Relaxed point defects in NiMnFe3Al3 (R-3m)

Each is one defect in a periodic cell, named by the atoms that it adds and removes. Nearby atoms may have rearranged, and its site needn't be the most stable one. Unless it was free, the lattice is the bulk crystal's, which may come from another functional.

One Fe vacancy (Al24Fe23Mn8Ni8, net moment 46.4 μB), relaxed in r2SCAN:
63
Lattice="-8.1239 -4.8803 -3.2589 0.1645 9.4757 -3.2589 8.1359 -4.6972 -3.5446" pbc="T T T"
Fe 0.144 2.25 -8.323
Al 0.099 -7.188 -7.586
Al 2.13 -3.67 -7.586
Al 4.185 -0.035 -7.62
Mn 0.121 -0.112 -7.546
Al -1.873 3.466 -7.456
Fe 2.121 1.182 -6.789
Fe -1.937 -6.05 -6.711
Fe 0.126 -2.476 -6.711
Fe -1.902 1.098 -6.661
Ni 0.167 4.689 -6.656
Fe -5.924 1.014 -6.532
Mn 0.133 -4.862 -5.937
Al -1.931 -1.27 -5.865
Al 2.136 -1.187 -5.928
Mn 4.18 2.372 -5.922
Al 6.24 5.922 -5.928
Mn -3.924 2.308 -5.775
Al 0.119 2.329 -5.809
Al -1.864 5.862 -5.772
Al 2.187 5.91 -5.809
Al -5.994 -1.325 -5.712
Al -7.988 2.231 -5.701
Fe 2.103 -3.547 -5.064
Fe 4.171 0.004 -5.108
Fe 6.226 3.563 -5.108
Fe -1.984 -3.64 -5.031
Fe -3.947 -0.054 -4.998
Ni 0.088 -0.052 -5.031
Fe -1.905 3.513 -4.954
Fe 2.16 3.538 -5.031
Fe 0.149 7.072 -4.954
Fe -5.97 3.447 -4.888
Ni -3.869 7.019 -4.865
Al 2.026 -5.955 -4.35
Al 6.103 -5.905 -4.361
Mn 4.137 -2.346 -4.287
Al 2.134 1.166 -4.253
Al 6.185 1.214 -4.291
Al 4.201 4.747 -4.253
Al 0.042 -2.409 -4.197
Mn -4.101 -2.418 -4.126
Al -1.92 1.154 -4.135
Mn 0.141 4.704 -4.14
Al 2.185 8.263 -4.135
Fe 4.016 -4.725 -3.531
Fe -4.094 -4.804 -3.351
Fe -2.031 -1.23 -3.351
Fe 2.078 -1.2 -3.402
Ni 4.154 2.387 -3.406
Ni -8.12 -4.874 -3.259
Ni -3.983 2.291 -3.259
Fe 0.14 2.326 -3.273
Fe -1.908 5.887 -3.259
Al 4.114 0.009 -2.606
Al -6.097 -3.61 -2.476
Al -4.067 -0.092 -2.476
Mn 0.019 -0.053 -2.516
Al -1.947 3.505 -2.443
Ni 4.068 -2.348 -1.772
Fe 2.053 1.148 -1.74
Ni 0.054 4.754 -1.652
Fe -1.99 1.149 -1.629
